Relaxed surfaces of Si4O7Te (Cmc21)

Miller indices refer to the conventional cell with roughly a = 19.7 Å, b = 22.4 Å, c = 5.0 Å. A slab's termination, or an adsorbate's site, needn't be the most stable one. Unless it was free, the lattice is the bulk crystal's, which may come from another functional.

A (110) slab (28 O, 16 Si and 4 Te atoms), relaxed in r2SCAN with the first 24 atoms held:
48
Lattice="5.0296 0 0 0 14.8923 0 0 0 27.3216" pbc="T T F"
O 1.856 4.078 11.267
Si 4.772 13.301 11.357
Si 1.719 9.169 11.599
Si 1.709 5.513 11.99
O 0.209 9.278 12.183
O 1.994 1.749 12.505
O 0.201 5.633 12.567
O 2.716 9.259 12.872
O 4.509 13.143 12.933
O 2.723 5.615 13.256
Si 4.224 9.379 13.449
Si 4.233 5.723 13.84
Si 2.257 1.591 14.081
O 4.37 10.815 14.172
Si 4.671 12.383 14.346
O 3.79 1.977 14.411
O 1.994 0.058 14.481
O 4.495 4.487 14.847
O 1.267 2.563 14.913
O 1.13 12.539 14.94
Si 4.766 2.955 15.248
Te 4.64 7.723 15.242
O 3.645 13.062 15.387
Si 2.157 13.672 15.45
Si 4.406 0.2 6.904
O 2.901 14.152 6.874
O 0.286 13.643 7.494
Si 1.807 13.363 7.634
O 4.207 0.84 8.458
O 2.164 12.162 8.61
Si 4.617 1.22 9.947
O 1.098 1.806 10.051
Te 2.13 7.171 10.197
Si 2.286 11.922 10.226
O 3.63 2.355 10.532
O 1.946 10.396 10.56
O 3.811 12.247 10.6
O 4.479 14.809 10.918
O 1.281 12.928 10.986
Si 2.129 2.502 11.083
O 4.535 2.958 16.855
O 1.813 13.883 17.018
O 2.533 1.42 17.364
O 0.007 0.626 17.85
Si 3.998 1.874 17.916
Si 1.575 0.256 17.984
Te 3.54 2.513 20.274
Te 2.352 14.882 20.355

A (201) slab (84 O, 48 Si and 12 Te atoms), relaxed in r2SCAN with the first 72 atoms held:
144
Lattice="15.7187 0 0 -0.5681 15.7084 0 0 0 29.3228" pbc="T T F"
O 14.329 5.206 11.521
O 12.25 12.205 11.593
Si 8.576 14.242 11.682
Si 12.199 1.953 11.839
Si 0.217 13.505 11.845
O 4.705 15.153 11.762
O 9.889 13.355 11.989
O 12.438 3.501 12.199
O 0.451 15.052 12.21
O 1.373 1.919 12.327
Si -0.037 8.946 12.275
Te 1.438 6.973 12.528
Si 13.283 4.788 12.69
O 14.158 8.657 12.742
Si 11.279 12.916 12.665
O 8.155 15.102 12.995
Si 1.687 0.527 13.077
O 3.27 0.288 13.219
O 12.08 1.087 13.198
Te 11.548 6.491 13.159
O 0.641 10.059 13.23
O 0.092 12.645 13.204
O 12.051 14.208 13.243
Si 4.108 15.207 13.266
O 10.95 11.849 13.825
O 3.88 13.673 13.753
Si 13.118 8.251 13.914
O 14.169 4.415 13.994
Si 0.706 11.427 14.071
Si 12.116 15.579 14.076
O 12.184 9.531 14.221
O 14.221 0.161 14.442
O 2.245 11.722 14.43
Si 7.569 15.16 14.507
O 1.063 0.607 14.559
Te 6.112 0.855 14.759
Si 11.695 10.904 14.897
Si 3.5 12.613 14.921
O 7.335 13.627 14.974
O 13.993 7.861 15.227
Si 15.38 0.871 15.309
Te 5.265 10.941 15.391
O -0.155 11.277 15.43
O 11.26 15.423 15.436
O 9.224 0.17 15.462
O 15.084 2.444 15.451
Si 14.244 3.821 15.498
O 12.959 11.722 15.475
O 12.72 3.537 15.985
O 10.641 10.537 16.057
Si 6.967 12.573 16.146
O 3.095 13.485 16.226
Si 10.589 0.285 16.303
Si 14.327 11.837 16.308
O 8.28 11.686 16.453
O 10.828 1.833 16.662
Si 14.072 7.277 16.739
O 14.561 13.383 16.674
O 15.482 0.25 16.791
Te -0.171 5.305 16.991
Si 9.669 11.247 17.129
Si 11.674 3.119 17.153
O 12.548 6.988 17.205
O 6.546 13.434 17.459
Si -0.49 14.567 17.541
Te 9.939 4.822 17.622
O 14.75 8.39 17.694
O 14.202 10.976 17.668
O 10.441 12.539 17.707
Si 2.499 13.538 17.729
O 1.092 14.328 17.682
O 9.903 15.127 17.661
Si 0.342 12.271 7.342
O 12.417 15.034 7.507
O 14.788 13.465 7.59
Si 12.37 0.623 8.164
O 1.609 13.202 8.291
Si 13.653 14.221 8.382
O 13.399 1.761 8.539
O 0.04 11.076 8.548
O 10.854 0.77 8.551
Te 14.456 7.595 8.593
O 12.745 13.21 9.255
O 14.198 15.431 9.331
Si 14.976 9.99 9.45
O 6.052 15.604 9.482
Te 7.447 1.71 9.571
O -0.009 6.41 9.601
Si 2.343 13.494 9.624
O 3.878 13.911 9.645
Si 14.453 1.248 9.79
Si 9.879 0.994 9.943
O 13.615 10.777 9.933
O -0.011 2.115 10.033
O 2.696 2.174 10.01
Si 13.346 12.279 10.441
Si 5.248 14.529 10.394
O 9.07 15.219 10.486
Si 1.439 2.597 10.785
O 0.063 9.615 10.801
O 10.826 1.861 10.934
O 1.02 4.21 10.924
Te 6.826 12.656 10.863
O 14.69 13.08 10.928
O 13.394 1.232 11.018
Si 0.127 5.545 10.984
O 1.629 13.166 11.006
O 2.157 12.016 18.147
O 9.429 10.116 18.324
O 12.589 2.646 18.394
Si 11.599 6.439 18.412
O 12.004 10.094 18.399
Si 14.89 9.758 18.518
Si 10.499 13.92 18.546
O 10.665 7.718 18.847
O 0.754 9.945 18.851
O 5.219 11.686 18.928
Si 5.806 13.203 18.91
O 11.997 14.358 18.935
Si 10.683 9.325 19.006
O 14.563 14.728 19.013
Te 3.942 14.809 19.283
Si 1.797 11.07 19.397
O 12.557 5.741 19.53
Si 13.184 15.031 19.807
Si 12.418 2.112 19.904
O 14.049 9.7 19.928
Si 12.569 10.388 19.929
O 9.582 13.717 19.862
O 6.932 13.518 20.044
O 13.511 0.918 20.079
Te 4.18 10.472 20.129
O 10.967 1.419 20.205
Si 9.339 1.682 20.446
O 8.724 0.153 20.549
O 12.722 11.885 20.493
O 11.209 9.662 20.558
O 0.99 11.854 20.57
Si 8.264 14.226 20.664
Te 12.515 4.439 21.059
O 13.268 14.329 21.262
Si 13.233 12.78 21.782
Si 0.669 12.088 22.177
O 14.773 12.372 22.175

A (111) slab (84 O, 48 Si and 12 Te atoms), relaxed in r2SCAN with the first 55 atoms held:
144
Lattice="14.8923 0 0 2.2983 15.5498 0 0 0 28.473" pbc="T T F"
Si 12.383 2.237 11.43
O 13.143 0.848 11.733
O 4.652 13.814 11.703
O 14.627 13.884 11.825
Te 13.506 8.571 11.889
O 1.58 10.326 11.914
Si 15.023 6.627 12.114
O 2.24 14.528 12.372
O 5.633 0.734 12.535
Si 15.599 14.991 12.492
O 12.539 3.28 12.647
O 9.278 0.373 12.666
O 14.087 5.438 12.675
O 2.563 3.299 12.785
Si 3.519 13.664 12.839
O 3.104 12.126 13.047
O 1.396 6.865 13.105
Si 2.168 10.842 13.331
Si 13.672 4.095 13.453
O 14.951 3.125 13.612
Si 1.591 2.832 13.991
O 15.214 15.174 14.049
Si 5.513 0.676 14.148
O 4.129 14.204 14.228
Si 9.169 0.309 14.284
O 1.749 1.256 14.251
Te 3.685 9.167 14.343
O 15.794 11.26 14.26
O 4.078 0.039 14.521
Si 1.99 7.37 14.528
O 5.615 2.202 14.699
O 9.259 1.836 14.816
O 13.062 4.517 14.881
O 12.703 14.991 14.857
Si 4.808 15.521 14.862
Te 9.467 14.663 15.122
O 2.794 6.152 15.221
Si 14.236 14.698 15.244
O 1.977 3.64 15.334
O 15.611 7.794 15.437
O 14.396 13.119 15.497
Si 15.2 11.732 15.695
Si 5.723 3.243 15.939
O 4.487 4.28 15.86
Te 7.723 4.701 15.87
O 10.815 3.601 15.961
Si 2.955 4.748 15.987
Si 9.379 2.87 16.056
Si 12.383 3.864 16.189
O 13.143 2.474 16.492
O 4.652 15.441 16.463
Te 13.506 10.198 16.648
O 14.627 15.511 16.584
O 16.472 11.953 16.673
Si 15.023 8.254 16.873
Te 14.566 6.863 6.488
O 15.469 9.509 6.774
O 16.35 13.977 7.394
Si 14.765 4.845 7.628
O 13.804 3.521 7.727
Te 9.905 14.064 7.718
O 7.896 15.065 7.812
O 13.54 14.71 7.969
Si 16.245 9.696 8.088
Si 15.136 14.798 8.159
O 13.185 0.8 8.338
O 3.199 0.914 8.307
O 1.852 11.333 8.27
Te 3.115 7.642 8.427
O 0.605 1.881 8.548
Si 1.95 12.878 8.55
Si 13.931 2.221 8.72
O 1.1 4.72 8.695
Si 6.729 15.45 8.824
Si 12.163 14.465 8.948
Si 1.946 1.339 9.256
O 3.298 13.175 9.373
O 15.437 13.584 9.447
O 5.856 14.14 9.37
O 15.579 9.458 9.555
Si 1.904 5.798 9.678
O 12.802 13.267 9.908
O 9.66 0.116 10.014
O 1.444 0.033 10.061
O 5.045 0.688 10.103
O 13.218 2.721 10.097
Si 4.428 14.129 10.117
O 2.338 2.432 10.346
Si 14.242 13.016 10.544
O 2.947 4.925 10.608
Te 7.746 2.858 10.749
O 15.607 6.294 10.661
O 14.463 11.479 10.764
Si 15.185 10.041 10.978
Si 9.453 1.156 11.239
Si 5.617 1.68 11.217
O 10.817 2.039 11.215
Si 3.132 3.454 11.275
O 4.683 3.009 11.352
O 6.028 2.228 17.144
O 14.871 0.582 17.195
Si 13.335 1.064 17.223
O 12.422 5.033 17.276
O 9.293 1.932 17.389
O 2.517 4.903 17.509
O 14.108 7.073 17.673
Si 3.599 15.339 17.699
O 1.345 8.576 17.922
O 3.225 13.768 17.891
O 14.784 4.598 18.143
Si 2.056 12.646 18.109
Si 13.525 5.632 18.287
O 4.116 1.404 18.584
Si 1.407 4.437 18.583
O 3.52 7.248 18.637
O 12.923 1.367 18.716
Si 5.629 1.968 18.658
O 1.709 2.88 18.845
Si 9.083 1.728 18.967
Si 2.532 8.563 19.03
O 15.799 13.483 18.968
O 1.909 0.421 19.115
O 5.551 3.474 19.318
Si 2.775 1.813 19.382
O 8.724 3.226 19.543
Te 3.337 10.89 19.453
Te 7.158 0.31 19.665
O 10.404 1.133 19.654
O 12.806 5.419 19.73
O 1.709 5.395 19.838
Si 11.991 1.376 20.004
Si 2.965 6.411 19.965
O 2.308 7.822 20.54
O 12.117 2.853 20.621
Si 4.673 3.881 20.613
O 4.116 5.412 20.608
Si 15.303 13.923 20.553
O 3.495 2.695 20.684
O 14.764 15.498 20.698
Si 8.91 4.222 20.765
O 10.355 4.798 20.931
Si 12.143 4.506 20.997
Te 6.869 4.447 22.187
O 12.648 4.849 22.389

A (111) slab (84 O, 48 Si and 12 Te atoms), relaxed in r2SCAN with the first 55 atoms held:
144
Lattice="14.8923 0 0 2.2983 15.5498 0 0 0 28.473" pbc="T T F"
Si 12.383 2.237 11.43
O 13.143 0.848 11.733
O 4.652 13.814 11.703
O 14.627 13.884 11.825
Te 13.506 8.571 11.889
O 1.58 10.326 11.914
Si 15.023 6.627 12.114
O 2.24 14.528 12.372
O 5.633 0.734 12.535
Si 15.599 14.991 12.492
O 12.539 3.28 12.647
O 9.278 0.373 12.666
O 14.087 5.438 12.675
O 2.563 3.299 12.785
Si 3.519 13.664 12.839
O 3.104 12.126 13.047
O 1.396 6.865 13.105
Si 2.168 10.842 13.331
Si 13.672 4.095 13.453
O 14.951 3.125 13.612
Si 1.591 2.832 13.991
O 15.214 15.174 14.049
Si 5.513 0.676 14.148
O 4.129 14.204 14.228
Si 9.169 0.309 14.284
O 1.749 1.256 14.251
Te 3.685 9.167 14.343
O 15.794 11.26 14.26
O 4.078 0.039 14.521
Si 1.99 7.37 14.528
O 5.615 2.202 14.699
O 9.259 1.836 14.816
O 13.062 4.517 14.881
O 12.703 14.991 14.857
Si 4.808 15.521 14.862
Te 9.467 14.663 15.122
O 2.794 6.152 15.221
Si 14.236 14.698 15.244
O 1.977 3.64 15.334
O 15.611 7.794 15.437
O 14.396 13.119 15.497
Si 15.2 11.732 15.695
Si 5.723 3.243 15.939
O 4.487 4.28 15.86
Te 7.723 4.701 15.87
O 10.815 3.601 15.961
Si 2.955 4.748 15.987
Si 9.379 2.87 16.056
Si 12.383 3.864 16.189
O 13.143 2.474 16.492
O 4.652 15.441 16.463
Te 13.506 10.198 16.648
O 14.627 15.511 16.584
O 16.472 11.953 16.673
Si 15.023 8.254 16.873
Te 14.611 6.905 6.534
O 15.419 9.472 6.79
O 16.37 13.971 7.398
Si 14.756 4.829 7.616
O 13.781 3.517 7.714
Te 9.964 14.111 7.697
O 7.835 15.067 7.761
O 13.559 14.688 7.954
Si 16.222 9.692 8.087
O 1.83 11.321 8.233
Si 15.148 14.789 8.156
O 13.182 0.793 8.338
O 3.167 0.919 8.313
Te 3.061 7.589 8.342
O 0.59 1.892 8.547
Si 1.948 12.863 8.55
Si 13.915 2.22 8.716
O 1.076 4.695 8.697
Si 6.7 15.438 8.798
Si 12.18 14.453 8.935
Si 1.915 1.32 9.262
O 5.824 14.128 9.349
O 3.29 13.122 9.392
O 15.445 13.573 9.446
O 15.599 9.449 9.566
Si 1.889 5.766 9.674
O 12.812 13.249 9.895
O 9.722 0.098 10.022
O 3.691 15.548 10.03
O 5.019 0.644 10.101
O 13.207 2.724 10.092
Si 4.411 14.109 10.112
O 2.298 2.389 10.381
Si 14.246 13.014 10.543
O 2.937 4.891 10.588
Te 7.737 2.81 10.689
O 15.613 6.291 10.662
O 14.47 11.476 10.763
Si 15.186 10.039 10.983
Si 9.464 1.141 11.231
Si 5.605 1.648 11.195
O 10.814 2.049 11.228
O 4.671 2.98 11.325
Si 3.122 3.425 11.27
O 6.03 2.229 17.144
O 14.872 0.582 17.195
Si 13.335 1.063 17.222
O 12.422 5.034 17.276
O 9.293 1.933 17.39
O 2.516 4.904 17.508
O 14.107 7.074 17.673
Si 3.599 15.339 17.699
O 1.346 8.577 17.921
O 3.225 13.768 17.89
O 14.784 4.599 18.145
Si 2.056 12.646 18.109
Si 13.524 5.633 18.287
O 4.115 1.406 18.583
Si 1.407 4.438 18.584
O 3.521 7.25 18.635
O 12.925 1.366 18.716
Si 5.629 1.968 18.657
O 1.707 2.88 18.846
Si 9.083 1.726 18.968
Si 2.533 8.564 19.028
O 15.799 13.484 18.968
O 1.91 0.422 19.115
O 5.553 3.473 19.318
Si 2.774 1.814 19.382
O 8.727 3.223 19.548
Te 3.336 10.891 19.455
Te 7.157 0.307 19.663
O 10.404 1.129 19.653
O 12.804 5.42 19.729
O 1.712 5.396 19.838
Si 11.99 1.374 20.003
Si 2.967 6.412 19.963
O 2.311 7.823 20.539
O 12.113 2.853 20.618
Si 4.674 3.882 20.613
O 4.118 5.414 20.606
Si 15.326 13.931 20.558
O 3.495 2.696 20.684
O 14.766 15.5 20.7
Si 8.911 4.222 20.767
O 10.354 4.801 20.932
Si 12.142 4.505 20.996
Te 6.868 4.447 22.188
O 12.65 4.846 22.388

A (221) slab (84 O, 48 Si and 12 Te atoms), relaxed in r2SCAN with the first 69 atoms held:
144
Lattice="14.8923 0 0 2.2983 17.8237 0 0 0 28.3909" pbc="T T F"
Te 13.506 8.787 11.468
O 4.048 17.353 11.546
O 3.104 12.522 11.635
Si 7.811 16.767 11.601
O 5.615 0.561 11.724
O 15.214 15.727 11.786
Si 11.467 16.45 11.83
O 9.259 0.24 11.935
O 1.977 2.116 11.952
O 6.376 16.253 12.13
Te 7.723 3.282 12.185
Si 15.023 6.973 12.204
O 4.129 14.84 12.218
O 4.487 2.874 12.289
Si 2.955 3.358 12.286
Si 2.168 11.36 12.251
Si 4.808 16.278 12.477
Si 5.723 1.895 12.641
O 10.815 2.246 12.567
O 12.703 15.766 12.614
Si 12.383 2.56 12.717
Si 9.379 1.567 12.854
O 15.794 12.011 13.035
Te 9.467 15.521 12.957
O 14.087 5.977 13.062
O 1.396 7.467 13.095
Si 14.236 15.587 13.065
O 13.143 1.302 13.38
O 12.539 3.89 13.611
O 2.563 3.946 13.739
Te 3.685 10.016 13.674
O 14.396 14.133 13.73
O 4.652 16.629 14.041
O 14.627 16.728 14.139
O 5.633 1.407 14.183
Si 13.672 4.89 14.17
Si 1.99 8.334 14.332
Si 15.2 12.849 14.291
O 9.278 1.094 14.406
Si 13.301 0.149 14.487
O 17.132 17.495 14.495
O 14.951 3.999 14.583
Si 1.591 3.818 15.025
O 15.611 8.986 15.095
O 16.472 13.323 15.175
Si 3.519 16.787 15.176
O 2.794 7.345 15.324
O 13.062 5.679 15.434
Te 13.506 11.626 15.62
O 1.749 2.368 15.698
Si 5.513 1.782 15.753
O 3.104 15.36 15.787
O 12.915 0.742 15.938
O 5.615 3.399 15.876
Si 9.169 1.464 15.982
O 9.259 3.078 16.087
O 1.977 4.955 16.104
O 4.078 1.267 16.282
Te 7.723 6.121 16.337
O 4.487 5.712 16.441
Si 2.955 6.197 16.438
Si 15.023 9.812 16.356
Si 2.168 14.199 16.403
O 4.129 17.678 16.37
Si 2.509 1.293 16.629
O 10.815 5.085 16.719
O 10.405 0.781 16.766
Si 5.723 4.733 16.793
Si 12.383 5.399 16.869
Si 13.171 15.751 6.463
O 14.171 16.97 7.08
O 14.011 13.198 7.617
O 11.948 15.712 7.633
Si 14.288 17.371 8.648
Te 9.124 17.539 8.668
Si 1.147 2.871 8.783
Si 14.534 12.643 8.931
Si 11.505 16.618 8.904
O 1.675 4.376 9.034
O 12.732 0.935 9.06
O 14.456 2.865 9.085
Te 2.87 7.672 9.243
O 1.114 8.638 9.202
O 12.759 17.648 9.151
O 14.758 11.083 9.268
O 15.095 16.124 9.301
O 1.88 1.595 9.498
O 4.72 13.699 9.82
Si 13.611 1.84 10.044
O 8.156 16.453 10.035
Si 15.359 9.811 10.124
Si 1.985 5.489 10.215
O 14.897 13.586 10.179
O 2.307 14.749 10.344
O 11.435 15.843 10.327
Si 15.646 15.057 10.381
O 14.672 0.929 10.856
Si 3.648 13.926 10.917
Si 1.383 0.971 10.972
O 15.555 6.038 10.972
O 1.608 10.388 11.095
O 12.883 2.739 11.176
O 2.874 4.61 11.254
Si 9.356 4.396 17.02
Te 7.164 0.554 17.123
O 15.8 14.964 17.086
Si 11.955 0.645 17.249
O 14.203 8.729 17.318
O 16.188 10.375 17.325
O 13.219 4.201 17.511
O 12.559 6.763 17.79
O 2.566 6.821 17.879
Te 3.61 12.891 17.911
O 14.343 16.986 17.95
Si 13.974 7.374 18.028
O 2.315 1.703 18.18
O 12.413 1.798 18.255
O 5.526 4.283 18.347
Si 15.384 15.824 18.383
O 8.984 3.919 18.538
Si 1.689 11.44 18.53
O 15.246 12.349 18.75
Si 13.196 3.147 18.832
O 14.828 2.679 18.879
O 15.055 6.641 18.876
O 16.654 16.615 19.041
Si 1.78 6.811 19.269
Si 1.221 1.899 19.357
Si 5.7 8.172 19.581
Si 5.797 4.995 19.777
O 2.174 10.575 19.794
O 5.298 6.529 19.87
O 4.299 8.933 19.858
Te 14.658 13.881 19.892
O 2.216 5.422 20.033
O 12.651 3.8 20.108
O 0.961 0.53 20.154
Te 8.305 4.666 20.243
O 1.887 8.05 20.215
O 2.172 2.82 20.43
Si 3.018 4.122 20.359
Si 2.619 16.857 20.431
O 4.559 4.184 20.669
Si 2.885 9.367 20.701

A (221) slab (84 O, 48 Si and 12 Te atoms), relaxed in r2SCAN with the first 48 atoms held:
144
Lattice="14.8923 0 0 2.2983 17.8237 0 0 0 26.2734" pbc="T T F"
Si 1.591 3.818 11.282
O 15.611 8.986 11.351
O 16.472 13.323 11.432
Si 3.519 16.787 11.433
O 2.794 7.345 11.581
O 13.062 5.679 11.691
Te 13.506 11.626 11.877
Si 5.513 1.782 12.01
O 1.749 2.368 11.954
O 3.104 15.36 12.043
O 5.615 3.399 12.133
O 12.915 0.742 12.195
Si 9.169 1.464 12.238
O 9.259 3.078 12.343
O 1.977 4.955 12.361
O 4.078 1.267 12.539
Te 7.723 6.121 12.594
Si 15.023 9.812 12.613
O 4.129 17.678 12.626
O 4.487 5.712 12.697
Si 2.955 6.197 12.695
Si 2.168 14.199 12.66
Si 2.509 1.293 12.886
O 10.405 0.781 13.022
Si 5.723 4.733 13.05
O 10.815 5.085 12.975
Si 12.383 5.399 13.125
Si 9.379 4.405 13.263
Te 7.169 0.536 13.366
O 15.794 14.85 13.443
Si 11.937 0.602 13.473
O 14.087 8.816 13.471
O 1.396 10.306 13.504
O 13.143 4.141 13.789
O 12.539 6.729 14.019
O 2.563 6.784 14.148
Te 3.685 12.855 14.083
O 14.396 16.972 14.139
O 2.354 1.644 14.45
O 12.329 1.743 14.548
O 5.633 4.245 14.592
Si 13.672 7.729 14.579
Si 1.99 11.173 14.74
Si 15.2 15.687 14.7
O 9.278 3.933 14.814
O 14.834 2.51 14.904
Si 13.301 2.988 14.895
O 14.951 6.837 14.991
Si 6.73 17.418 6.977
O 15.428 7.276 7.103
Te 14.715 9.154 7.221
O 16.199 10.47 7.328
Si 2.159 14.503 7.402
O 13.612 2.402 7.645
O 5.225 17.37 7.673
O 2.47 12.912 7.848
O 5.152 0.786 7.86
O 1.855 5.085 7.975
Te 9.776 15.142 7.985
O 3.448 15.389 7.995
O 0.42 0.127 8.208
Si 11.705 16.345 8.217
O 9.53 0.131 8.26
O 3.994 3.075 8.253
Te 7.659 3.144 8.273
O 15.818 15.184 8.332
O 13.196 15.74 8.312
Si 14.868 1.64 8.407
Si 0.925 6.403 8.427
O 1.287 2.562 8.455
Si 1.83 11.54 8.465
Si 3.952 16.827 8.484
Si 2.506 3.701 8.587
Si 5.286 2.098 8.788
O 11.028 2.158 8.817
Si 12.549 2.631 8.906
Si 9.48 1.534 9.082
Si 14.535 15.537 9.212
O 14.473 5.939 9.275
O 15.448 12.087 9.321
O 1.71 7.436 9.364
O 12.664 4.057 9.612
O 13.605 1.533 9.764
Te 3.519 10.313 9.905
O 14.654 16.985 10.015
O 2.677 4.01 10.141
O 4.393 16.755 10.061
O 5.366 1.64 10.344
O 14.316 14.344 10.274
Si 13.779 4.991 10.397
O 9.352 1.136 10.644
Si 2.052 8.399 10.619
Si 15.103 12.955 10.645
Si 13.329 0.178 10.773
O 14.94 3.946 10.836
O 17.076 17.45 10.87
Si 1.557 6.549 15.361
O 15.748 12.139 15.353
O 16.484 16.252 15.512
Si 1.263 1.91 15.667
O 1.797 5.047 15.836
O 13.015 8.398 15.892
O 2.582 10.114 15.87
Te 13.443 14.457 15.974
Si 5.423 4.639 16.135
O 0.864 0.465 16.255
O 12.877 3.541 16.339
O 4.935 6.207 16.266
Si 9.277 4.39 16.382
O 4.157 3.697 16.526
O 9.595 5.991 16.461
O 1.751 7.621 16.491
Si 14.86 12.516 16.653
Si 2.283 17.026 16.787
O 1.834 2.857 16.896
Si 2.708 4.281 16.928
O 14.069 11.146 17.018
O 10.38 3.487 17.115
Si 2.343 8.98 17.05
Si 12.464 8.066 17.398
O 10.8 8.198 17.445
Si 11.907 3.239 17.613
Te 7.217 3.817 17.634
Si 4.322 6.746 17.718
O 3.714 8.307 17.701
O 15.964 17.613 17.686
Si 9.761 6.948 17.796
O 12.754 6.554 17.856
O 3.169 5.525 17.992
O 16.051 9.569 17.999
O 15.725 12.9 17.984
Te 3.753 15.45 17.968
O 12.033 1.695 18.054
Si 14.525 10.151 18.245
O 13.319 9.085 18.352
Te 7.308 7.96 18.496
Si 12.43 0.234 18.68
O 5.636 6.764 18.695
O 12.277 4.195 18.83
O 10.431 6.073 18.966
Si 12.079 5.787 19.193
O 14.705 11.101 19.558
Si 15.581 12.513 19.618
O 12.631 6.257 20.565

A (111) slab (84 O, 48 Si and 12 Te atoms), relaxed in r2SCAN with the first 52 atoms held:
144
Lattice="14.8923 0 0 2.2983 15.5498 0 0 0 28.1594" pbc="T T F"
Si 13.672 4.095 11.351
O 14.951 3.125 11.511
Si 1.591 2.832 11.889
O 15.214 15.174 11.947
Si 5.513 0.676 12.047
O 1.749 1.256 12.15
O 4.129 14.204 12.126
Si 9.169 0.309 12.182
Te 3.685 9.167 12.242
O 15.794 11.26 12.159
O 4.078 0.039 12.419
Si 1.99 7.37 12.427
O 5.615 2.202 12.597
O 9.259 1.836 12.715
O 13.062 4.517 12.78
O 12.703 14.991 12.756
Si 4.808 15.521 12.761
Te 9.467 14.663 13.021
O 2.794 6.152 13.119
Si 14.236 14.698 13.142
O 1.977 3.64 13.232
O 15.611 7.794 13.336
O 14.396 13.119 13.395
Si 15.2 11.732 13.593
Si 5.723 3.243 13.837
O 4.487 4.28 13.759
Te 7.723 4.701 13.768
O 10.815 3.601 13.859
Si 2.955 4.748 13.886
Si 9.379 2.87 13.955
Si 12.383 3.864 14.088
O 13.143 2.474 14.391
O 4.652 15.441 14.361
Te 13.506 10.198 14.547
O 14.627 15.511 14.482
O 16.472 11.953 14.572
Si 15.023 8.254 14.772
O 14.834 0.605 15.03
Si 13.301 1.068 15.15
O 5.633 2.361 15.193
O 9.278 2 15.324
O 12.539 4.907 15.305
O 14.087 7.065 15.333
O 2.563 4.926 15.443
Si 3.519 15.291 15.497
O 3.104 13.752 15.705
O 1.396 8.492 15.763
Si 2.168 12.469 15.989
Si 13.672 5.721 16.111
O 14.951 4.752 16.27
Si 1.591 4.459 16.648
O 12.915 1.251 16.707
Te 2.424 6.214 5.524
O 3.95 13.621 6.79
O 15.293 9.602 7.437
Te 9.111 13.164 7.41
O 12.831 13.538 7.434
Si 2.002 5.933 7.74
Si 7.565 15.014 7.749
O 5.92 0.909 7.881
O 6.007 15.027 7.857
Si 4.38 14.441 7.987
O 9.106 0.155 8.118
O 1.057 0.32 8.167
O 13.962 2.414 8.193
Si 11.45 14.083 8.151
Si 0.547 1.783 8.264
O 1.731 2.825 8.36
O 15.602 6.308 8.609
O 2.991 5.042 8.728
O 11.125 1.818 8.84
Si 14.997 10.156 8.828
Si 13.386 12.951 8.918
O 4.453 2.822 8.956
O 13.982 11.505 8.965
Te 7.946 3.251 9.143
Si 9.581 1.305 9.183
Si 5.802 1.932 9.177
Si 3.001 3.514 9.192
Si 12.679 2.074 9.292
O 11.849 13.294 9.549
O 4.492 13.922 9.539
O 13.359 0.707 9.743
O 14.392 13.99 9.656
O 16.324 10.508 9.775
Si 14.971 6.703 10.072
Te 13.46 8.596 10.19
O 5.618 0.88 10.417
O 12.638 3.228 10.414
O 16.965 14.141 10.357
Si 15.533 14.804 10.421
O 14.111 5.392 10.541
O 9.469 0.525 10.594
O 2.618 3.295 10.733
Si 3.514 13.548 10.765
O 1.402 6.806 11.028
O 3.273 11.987 11.024
Si 2.132 10.822 11.175
O 1.71 2.855 16.716
Si 5.34 2.416 16.821
O 1.838 0.255 16.896
O 15.79 12.76 16.918
Si 9.393 2.045 16.993
Te 3.723 10.766 16.973
Si 2.053 8.919 17.179
O 5.119 4.008 17.342
O 10.421 0.881 17.441
O 3.969 1.713 17.369
Si 2.33 1.637 17.548
O 13.118 6.226 17.514
Si 11.965 0.525 17.811
O 9.966 3.394 17.783
O 2.841 7.623 17.795
Te 7.202 1.274 18.013
O 2.002 5.102 18.037
O 14.311 14.492 17.986
O 15.73 9.356 18.125
Si 15.005 13.059 18.311
O 13.295 3.847 18.626
Si 5.345 4.916 18.637
Si 2.592 6.387 18.825
Si 12.921 5.444 18.903
O 1.675 1.717 19.043
Te 13.248 11.431 18.967
O 11.282 5.413 19.106
O 4.176 5.848 19.139
O 12.563 1.165 19.155
Si 10.408 4.049 19.258
O 6.76 4.901 19.264
O 16.133 13.145 19.48
Si 15.094 9.823 19.551
Si 12.921 2.646 19.658
O 13.878 6.043 20.007
O 1.617 6.773 19.995
Si 1.037 2.686 20.189
O 11.415 3.113 20.193
O 14.59 8.53 20.323
O 16.244 10.677 20.335
O 14.348 2.439 20.459
Si 2.114 12.133 20.486
Te 8.313 4.513 20.642
Si 15.026 6.99 20.818
O 1.937 3.67 20.901
O 15.089 6.743 22.326
